Relaxed structures from a DFT study of these cases:
- atomic Cl on the Si-terminated C54-TiSi2(111) surface; axes a < b < c, 1.5 Cl atoms/nm²
- subsurface interstitial Cl under the Si-terminated C54-TiSi2(111) surface; axes a < b < c, 1.5 Cl atoms/nm²
- inward diffusion of Cl at the Si-terminated C54-TiSi2(111) surface; axes a < b < c, 1.5 Cl atoms/nm²
- outward diffusion of Cl at the Si-terminated C54-TiSi2(111) surface; axes a < b < c, 1.5 Cl atoms/nm²
- the transition state for diffusion of Cl into the Si-terminated C54-TiSi2(111) surface; axes a < b < c, 1.5 Cl atoms/nm²

They can include metastable forms, forms that only their symmetry keeps from distorting, and reference structures, such as a clean host or a free molecule. Many lattices were held, and may come from another functional. Learned potentials proposed many of the starting structures, and made any amorphous part.

A slab (1 Cl, 36 Si and 18 Ti atoms), relaxed in rev-vdW-DF2 with the first 15 atoms held:
55
Lattice="7.6399 0 0 -3.5942 8.9087 0 0 0 24.4" pbc="T T F"
Si 1.923 2.756 5.5
Si -1.822 5.725 5.5
Si 2.073 8.695 5.5
Si 4.988 2.775 6.434
Si 1.243 5.744 6.434
Si -2.502 8.714 6.434
Ti 3.425 0.784 6.756
Ti -0.319 3.754 6.756
Ti 3.576 6.724 6.756
Ti 6.49 0.804 7.689
Ti 2.746 3.773 7.689
Ti -0.999 6.743 7.689
Si 1.183 1.783 8.011
Si 5.079 4.752 8.011
Si 1.334 7.722 8.011
Si 4.259 1.828 8.926
Si 0.516 4.801 8.927
Si 4.41 7.772 8.93
Si -1.103 2.858 9.212
Si 2.794 5.833 9.214
Si -0.952 8.798 9.213
Si 1.947 2.848 10.136
Si -1.796 5.826 10.135
Si 2.099 8.796 10.138
Ti 0.39 0.864 10.518
Ti 4.28 3.838 10.498
Ti 0.544 6.805 10.512
Ti 3.437 0.901 11.424
Ti -0.311 3.88 11.416
Ti 3.591 6.852 11.427
Si 5.776 1.839 11.706
Si 2.034 4.812 11.701
Si -1.707 7.776 11.716
Si 1.256 1.933 12.691
Si 5.138 4.892 12.691
Si 1.402 7.858 12.721
Si 7.279 0.01 13.001
Si 3.521 2.936 12.975
Si -0.226 5.902 12.994
Si -1.046 2.931 13.725
Si 2.833 5.88 13.718
Si -0.912 8.885 13.741
Ti 5.012 0.975 14.343
Ti 1.267 3.929 14.363
Ti -2.49 6.911 14.355
Ti 4.379 3.987 15.107
Ti 0.644 6.942 15.137
Ti 0.475 1.032 15.228
Si 2.811 2.099 15.486
Si -0.974 5.115 15.481
Si 2.914 8.058 15.602
Si -1.132 2.807 16.079
Si 2.781 5.703 16.071
Si -0.911 8.69 16.085
Cl 3.679 8.893 17.566

A slab (1 Cl, 36 Si and 18 Ti atoms), relaxed in rev-vdW-DF2 with the first 15 atoms held:
55
Lattice="7.6399 0 0 -3.5942 8.9087 0 0 0 24.4" pbc="T T F"
Si 1.923 2.756 5.5
Si -1.822 5.725 5.5
Si 2.073 8.695 5.5
Si 4.988 2.775 6.434
Si 1.243 5.744 6.434
Si -2.502 8.714 6.434
Ti 3.425 0.784 6.756
Ti -0.319 3.754 6.756
Ti 3.576 6.724 6.756
Ti 6.49 0.804 7.689
Ti 2.746 3.773 7.689
Ti -0.999 6.743 7.689
Si 1.183 1.783 8.011
Si 5.079 4.752 8.011
Si 1.334 7.722 8.011
Si 4.258 1.826 8.929
Si 0.511 4.801 8.926
Si 4.408 7.763 8.928
Si -1.106 2.861 9.213
Si 2.79 5.826 9.216
Si -0.957 8.793 9.213
Si 1.947 2.856 10.141
Si 2.098 8.793 10.139
Si -1.803 5.834 10.151
Ti 0.388 0.865 10.497
Ti 4.285 3.832 10.51
Ti 0.54 6.801 10.506
Ti 3.437 0.906 11.406
Ti -0.311 3.88 11.423
Ti 3.584 6.848 11.423
Si 5.782 1.844 11.713
Si 2.037 4.809 11.728
Si -1.706 7.802 11.742
Si 1.238 1.91 12.692
Si 5.131 4.879 12.714
Si 1.385 7.859 12.7
Si 3.515 2.925 12.981
Si -0.234 5.904 12.999
Si 3.664 8.872 12.983
Si -1.046 2.941 13.753
Si 2.842 5.917 13.758
Si -0.884 8.906 13.803
Ti 5.033 0.963 14.34
Ti 1.289 3.919 14.369
Ti -2.459 6.91 14.372
Ti 0.478 0.998 15.129
Ti 4.348 3.945 15.15
Ti 0.587 6.987 15.155
Si 2.807 1.93 15.48
Si -0.963 5.039 15.475
Si 2.937 8.006 15.482
Si 6.507 2.708 16.115
Si 2.731 5.678 16.114
Si -1.146 8.538 16.329
Cl -1.446 8.269 18.412

A slab (1 Cl, 36 Si and 18 Ti atoms), relaxed in rev-vdW-DF2 with the first 15 atoms held:
55
Lattice="7.6399 0 0 -3.5942 8.9087 0 0 0 24.4" pbc="T T F"
Si 1.923 2.756 5.5
Si -1.822 5.725 5.5
Si 2.073 8.695 5.5
Si 4.988 2.775 6.434
Si 1.243 5.744 6.434
Si -2.502 8.714 6.434
Ti 3.425 0.784 6.756
Ti -0.319 3.754 6.756
Ti 3.576 6.724 6.756
Ti 6.49 0.804 7.689
Ti 2.746 3.773 7.689
Ti -0.999 6.743 7.689
Si 1.183 1.783 8.011
Si 5.079 4.752 8.011
Si 1.334 7.722 8.011
Si 4.267 1.847 8.937
Si 0.537 4.792 8.948
Si 4.398 7.779 8.92
Si -1.083 2.857 9.234
Si 2.79 5.831 9.229
Si -0.957 8.821 9.189
Si -1.766 5.875 9.956
Si 2.086 8.815 10.147
Si 1.958 2.859 10.163
Ti 0.378 0.854 10.525
Ti 0.547 6.814 10.541
Ti 4.311 3.847 10.558
Ti 3.429 0.882 11.413
Ti 3.562 6.882 11.434
Ti -0.25 3.868 11.468
Si -1.736 7.859 11.682
Si 5.737 1.897 11.771
Si 2.164 4.74 11.866
Si 5.454 5.391 12.228
Si 1.245 1.837 12.729
Si 1.389 7.917 12.713
Si 3.406 2.821 13.073
Si -0.031 5.892 13.096
Si 3.682 8.85 13.08
Si -0.863 2.747 13.799
Si 2.705 6.133 13.829
Si -0.888 8.824 13.776
Ti 1.254 3.947 14.419
Cl 4.936 4.431 14.379
Ti -2.448 6.844 14.438
Ti 5.058 0.938 14.461
Ti 0.631 0.982 15.207
Ti 0.684 7.067 15.197
Si 3.004 2.326 15.509
Si 3.036 8.058 15.648
Si -0.64 5.205 16.159
Si 2.727 5.733 16.237
Si -0.819 8.867 16.162
Si -0.74 2.801 16.273
Ti 4.654 4.032 16.621

A slab (1 Cl, 36 Si and 18 Ti atoms), relaxed in rev-vdW-DF2 with the first 15 atoms held:
55
Lattice="7.6399 0 0 -3.5942 8.9087 0 0 0 24.4" pbc="T T F"
Si 1.923 2.756 5.5
Si -1.822 5.725 5.5
Si 2.073 8.695 5.5
Si 4.988 2.775 6.434
Si 1.243 5.744 6.434
Si -2.502 8.714 6.434
Ti 3.425 0.784 6.756
Ti -0.319 3.754 6.756
Ti 3.576 6.724 6.756
Ti 6.49 0.804 7.689
Ti 2.746 3.773 7.689
Ti -0.999 6.743 7.689
Si 1.183 1.783 8.011
Si 5.079 4.752 8.011
Si 1.334 7.722 8.011
Si 4.261 1.827 8.931
Si 0.52 4.798 8.927
Si 4.407 7.766 8.927
Si -1.105 2.864 9.206
Si 2.793 5.831 9.211
Si -0.95 8.796 9.214
Si 1.951 2.856 10.14
Si -1.804 5.836 10.149
Si 2.092 8.798 10.139
Ti 0.39 0.861 10.508
Ti 4.288 3.843 10.51
Ti 0.531 6.795 10.515
Ti 3.441 0.9 11.421
Ti -0.299 3.877 11.41
Ti 3.591 6.849 11.416
Si 5.787 1.862 11.729
Si 2.045 4.807 11.721
Si -1.717 7.791 11.742
Si 1.226 1.923 12.7
Si 5.146 4.884 12.72
Si 1.366 7.846 12.675
Si 3.504 2.958 12.967
Si -0.221 5.895 12.997
Si 3.643 8.869 12.996
Si 2.827 5.94 13.747
Si -1.037 2.953 13.773
Si -0.924 8.867 13.831
Ti 4.957 0.992 14.175
Ti 1.312 3.937 14.31
Ti -2.502 6.922 14.371
Ti 4.447 3.956 15.143
Ti 0.562 6.932 15.138
Ti 0.462 0.997 15.161
Si 2.779 2.066 15.437
Si 2.703 8.249 15.518
Si 6.319 2.477 16.061
Cl -1.285 5.555 16.08
Si 2.925 5.902 16.14
Si -1.016 8.69 16.297
Si 4.443 7.857 17.042

A slab (1 Cl, 36 Si and 18 Ti atoms), relaxed in rev-vdW-DF2 with the first 15 atoms held:
55
Lattice="7.6399 0 0 -3.5942 8.9087 0 0 0 24.4" pbc="T T F"
Si 1.923 2.756 5.5
Si -1.822 5.725 5.5
Si 2.073 8.695 5.5
Si 4.988 2.775 6.434
Si 1.243 5.744 6.434
Si -2.502 8.714 6.434
Ti 3.425 0.784 6.756
Ti -0.319 3.754 6.756
Ti 3.576 6.724 6.756
Ti 6.49 0.804 7.689
Ti 2.746 3.773 7.689
Ti -0.999 6.743 7.689
Si 1.183 1.783 8.011
Si 5.079 4.752 8.011
Si 1.334 7.722 8.011
Si 4.262 1.835 8.931
Si 0.514 4.805 8.93
Si 4.419 7.756 8.925
Si -1.099 2.853 9.212
Si 2.801 5.851 9.171
Si -0.951 8.805 9.214
Si -1.803 5.842 10.148
Si 2.091 8.786 10.131
Si 1.96 2.822 10.177
Ti 0.389 0.82 10.509
Ti 4.311 3.836 10.546
Ti 0.513 6.838 10.513
Ti 3.437 0.923 11.435
Ti -0.317 3.878 11.403
Ti 3.581 6.84 11.426
Si 2.013 4.91 11.468
Si 5.914 1.742 11.706
Si -1.68 7.773 11.811
Si 1.189 1.794 12.698
Si 5.166 4.997 12.712
Si 1.329 7.895 12.712
Si 4.137 2.809 12.922
Si -0.209 5.908 13.021
Si 3.666 8.837 13.061
Si 2.701 0.118 13.83
Si -0.76 2.978 13.805
Si 2.873 6.306 13.826
Cl 2.266 3.942 13.997
Ti 5.097 1 14.446
Ti -2.392 6.903 14.465
Ti 0.597 1.08 15.191
Ti 4.405 3.959 15.187
Ti 0.75 6.916 15.197
Si -0.899 5.085 15.626
Si 3.039 8.19 15.704
Si 2.958 1.945 15.958
Ti 1.341 3.911 16.121
Si -1.095 2.757 16.174
Si -0.881 8.535 16.167
Si 3.033 5.91 16.251

A slab (1 Cl, 36 Si and 18 Ti atoms), relaxed in rev-vdW-DF2 with the first 15 atoms held:
55
Lattice="7.6399 0 0 -3.5942 8.9087 0 0 0 24.4" pbc="T T F"
Si 1.923 2.756 5.5
Si -1.822 5.725 5.5
Si 2.073 8.695 5.5
Si 4.988 2.775 6.434
Si 1.243 5.744 6.434
Si -2.502 8.714 6.434
Ti 3.425 0.784 6.756
Ti -0.319 3.754 6.756
Ti 3.576 6.724 6.756
Ti 6.49 0.804 7.689
Ti 2.746 3.773 7.689
Ti -0.999 6.743 7.689
Si 1.183 1.783 8.011
Si 5.079 4.752 8.011
Si 1.334 7.722 8.011
Si 4.256 1.823 8.932
Si 0.51 4.779 8.934
Si 4.401 7.763 8.928
Si -1.104 2.848 9.221
Si 2.781 5.823 9.217
Si -0.961 8.812 9.203
Si 1.922 2.9 10.182
Si -1.794 5.817 10.154
Si 2.095 8.812 10.163
Ti 0.389 0.857 10.519
Ti 4.283 3.838 10.484
Ti 0.534 6.807 10.482
Ti 3.457 0.893 11.433
Ti -0.328 3.879 11.43
Ti 3.606 6.849 11.392
Si 5.807 1.851 11.747
Si -1.731 7.797 11.684
Si 2.04 4.857 11.796
Si 1.202 1.928 12.698
Si 5.085 4.923 12.672
Si 1.418 7.767 12.685
Si 3.514 3.015 12.915
Si -0.195 5.893 13
Si 3.653 8.834 13.068
Si -0.858 8.722 13.745
Si -1.047 2.924 13.975
Ti 4.979 0.948 14.156
Ti 1.328 3.989 14.259
Ti -2.56 6.885 14.278
Si 2.758 1.844 15.1
Ti 4.3 3.797 15.228
Cl 2.892 5.815 15.171
Ti 0.647 7.012 15.173
Ti 0.4 1.001 15.285
Si -1.026 5.067 15.366
Si -1.263 8.369 16.101
Si 2.5 8.581 16.184
Si 5.78 2.009 16.458
Si 0.136 3.32 16.502
Si 2.371 3.098 17.026

A slab (1 Cl, 36 Si and 18 Ti atoms), relaxed in rev-vdW-DF2 with the first 15 atoms held:
55
Lattice="7.6399 0 0 -3.5942 8.9087 0 0 0 24.4" pbc="T T F"
Si 1.923 2.756 5.5
Si -1.822 5.725 5.5
Si 2.073 8.695 5.5
Si 4.988 2.775 6.434
Si 1.243 5.744 6.434
Si -2.502 8.714 6.434
Ti 3.425 0.784 6.756
Ti -0.319 3.754 6.756
Ti 3.576 6.724 6.756
Ti 6.49 0.804 7.689
Ti 2.746 3.773 7.689
Ti -0.999 6.743 7.689
Si 1.183 1.783 8.011
Si 5.079 4.752 8.011
Si 1.334 7.722 8.011
Si 4.261 1.839 8.936
Si 0.529 4.797 8.917
Si 4.417 7.771 8.917
Si -1.1 2.86 9.213
Si 2.799 5.831 9.193
Si -0.941 8.818 9.217
Si 1.94 2.869 10.144
Si -1.793 5.818 10.114
Si 2.1 8.785 10.139
Ti 0.378 0.856 10.487
Ti 0.533 6.812 10.498
Ti 4.293 3.818 10.559
Ti -0.301 3.87 11.421
Ti 3.589 6.833 11.411
Ti 3.437 0.943 11.469
Si 5.854 1.8 11.728
Si 1.99 4.885 11.655
Si -1.718 7.789 11.673
Si 1 1.809 12.722
Si 5.271 5.055 12.655
Si 1.365 7.858 12.693
Si -0.173 5.918 12.975
Cl 3.483 2.9 13.1
Si 3.615 8.784 13.063
Si 2.827 5.974 13.743
Si -0.975 8.816 13.752
Si -1.052 2.991 13.878
Ti 1.291 3.965 14.205
Ti 4.954 0.953 14.334
Ti -2.477 6.882 14.414
Ti 4.36 3.926 15.124
Ti 0.621 6.892 15.129
Ti 0.495 1.014 15.152
Si -0.924 4.899 15.471
Si 2.911 8.057 15.545
Si 2.417 2.441 15.985
Si 2.905 0.01 16.106
Si 2.8 5.675 16.094
Si 6.39 2.482 16.303
Si 4.311 1.787 17.141

A slab (1 Cl, 36 Si and 18 Ti atoms), relaxed in rev-vdW-DF2 with the first 15 atoms held:
55
Lattice="7.6399 0 0 -3.5942 8.9087 0 0 0 24.4" pbc="T T F"
Si 1.923 2.756 5.5
Si -1.822 5.725 5.5
Si 2.073 8.695 5.5
Si 4.988 2.775 6.434
Si 1.243 5.744 6.434
Si -2.502 8.714 6.434
Ti 3.425 0.784 6.756
Ti -0.319 3.754 6.756
Ti 3.576 6.724 6.756
Ti 6.49 0.804 7.689
Ti 2.746 3.773 7.689
Ti -0.999 6.743 7.689
Si 1.183 1.783 8.011
Si 5.079 4.752 8.011
Si 1.334 7.722 8.011
Si 4.264 1.833 8.926
Si 0.519 4.809 8.919
Si 4.425 7.768 8.925
Si -1.085 2.866 9.206
Si 2.805 5.832 9.206
Si -0.938 8.801 9.218
Si 1.937 2.859 10.138
Si 2.127 8.757 10.131
Si -1.802 5.817 10.162
Ti 0.429 0.843 10.536
Ti 0.525 6.81 10.511
Ti 4.294 3.822 10.556
Ti 3.437 0.922 11.433
Ti -0.31 3.876 11.433
Ti 3.575 6.871 11.423
Si 5.868 1.826 11.574
Si 1.975 4.925 11.636
Si -1.729 7.759 11.732
Si 1.33 7.929 12.726
Si 1.335 1.84 12.809
Si 3.258 3.324 12.838
Si 5.209 4.881 12.769
Si -0.195 5.894 13.036
Si 3.67 8.903 13.029
Si 2.768 6.056 13.742
Si -0.868 2.968 13.786
Si -0.921 8.765 13.763
Cl 4.577 1.717 14.139
Ti -2.497 6.892 14.432
Ti 1.361 3.957 14.488
Ti 0.531 1.049 15.193
Ti 4.452 3.915 15.165
Ti 0.669 7.02 15.172
Si -0.911 5.17 15.585
Si 2.977 8.082 15.585
Si 2.618 2.253 16.112
Si 2.898 5.726 16.085
Si -0.897 2.92 16.211
Si -1 8.732 16.183
Ti 4.984 1.022 16.277

A slab (1 Cl, 36 Si and 18 Ti atoms), relaxed in rev-vdW-DF2 with the first 15 atoms held:
55
Lattice="7.6399 0 0 -3.5942 8.9087 0 0 0 24.4" pbc="T T F"
Si 1.923 2.756 5.5
Si -1.822 5.725 5.5
Si 2.073 8.695 5.5
Si 4.988 2.775 6.434
Si 1.243 5.744 6.434
Si -2.502 8.714 6.434
Ti 3.425 0.784 6.756
Ti -0.319 3.754 6.756
Ti 3.576 6.724 6.756
Ti 6.49 0.804 7.689
Ti 2.746 3.773 7.689
Ti -0.999 6.743 7.689
Si 1.183 1.783 8.011
Si 5.079 4.752 8.011
Si 1.334 7.722 8.011
Si 4.294 1.854 8.92
Si 0.536 4.802 8.922
Si 4.384 7.795 8.897
Si -0.886 8.892 9.08
Si -1.085 2.859 9.222
Si 2.815 5.826 9.231
Si -1.742 5.709 10.132
Si 1.935 2.834 10.157
Si 2.076 8.793 10.158
Ti 0.356 0.876 10.549
Ti 4.266 3.8 10.521
Ti 0.58 6.77 10.555
Si -1.68 7.873 11.135
Ti 3.429 0.872 11.441
Ti -0.318 3.884 11.443
Ti 3.567 6.863 11.462
Si 2.092 4.739 11.723
Si 5.755 1.852 11.764
Si 5.132 4.567 12.746
Si 1.271 1.84 12.77
Si 1.373 7.861 12.827
Si 7.109 0.171 13.015
Si 3.472 2.843 13.056
Si 0.154 5.746 13.083
Cl -2.291 6.884 13.149
Si -0.97 2.984 13.837
Si 2.823 5.832 13.794
Si 2.754 0.089 13.965
Ti 5.095 1.008 14.499
Ti 1.349 3.878 14.489
Ti 0.583 1.05 15.233
Ti 4.457 4.046 15.154
Ti 0.717 6.978 15.246
Ti -2.323 7.093 15.527
Si 2.923 2.161 15.649
Si -0.83 5.056 15.59
Si 2.984 8.168 15.689
Si -1.053 2.741 16.195
Si 2.911 5.83 16.171
Si -0.663 8.855 16.352

A slab (1 Cl, 36 Si and 18 Ti atoms), relaxed in rev-vdW-DF2 with the first 15 atoms held:
55
Lattice="7.6399 0 0 -3.5942 8.9087 0 0 0 24.4" pbc="T T F"
Si 1.923 2.756 5.5
Si -1.822 5.725 5.5
Si 2.073 8.695 5.5
Si 4.988 2.775 6.434
Si 1.243 5.744 6.434
Si -2.502 8.714 6.434
Ti 3.425 0.784 6.756
Ti -0.319 3.754 6.756
Ti 3.576 6.724 6.756
Ti 6.49 0.804 7.689
Ti 2.746 3.773 7.689
Ti -0.999 6.743 7.689
Si 1.183 1.783 8.011
Si 5.079 4.752 8.011
Si 1.334 7.722 8.011
Si 4.268 1.817 8.925
Si 0.518 4.804 8.93
Si 4.408 7.774 8.93
Si -1.102 2.865 9.215
Si 2.795 5.823 9.212
Si -0.944 8.821 9.17
Si 1.94 2.848 10.133
Si 2.092 8.812 10.148
Si -1.784 5.79 10.175
Ti 0.364 0.899 10.514
Ti 4.283 3.791 10.509
Ti 0.566 6.805 10.546
Ti 3.431 0.902 11.425
Ti -0.31 3.894 11.434
Ti 3.579 6.848 11.403
Si -1.73 7.878 11.464
Si 2.165 4.715 11.71
Si 5.808 1.835 11.808
Si 1.179 1.958 12.713
Si 5.084 4.768 12.697
Si 1.423 7.962 12.715
Si 0.375 5.777 12.923
Si 3.686 8.879 13.023
Si 3.516 2.9 13.061
Si 2.723 0.367 13.823
Si -1.045 3.084 13.826
Si 3.126 5.95 13.803
Cl -1.479 6.92 13.997
Ti 1.348 3.971 14.444
Ti 5.098 0.965 14.465
Ti 0.599 0.981 15.197
Ti 4.496 4.058 15.191
Ti 0.663 6.935 15.185
Si 2.995 8.062 15.634
Si 2.892 2.259 15.7
Si -0.783 4.923 15.965
Ti -2.403 6.885 16.121
Si -1.025 2.605 16.165
Si 2.798 5.732 16.173
Si -0.709 8.888 16.246
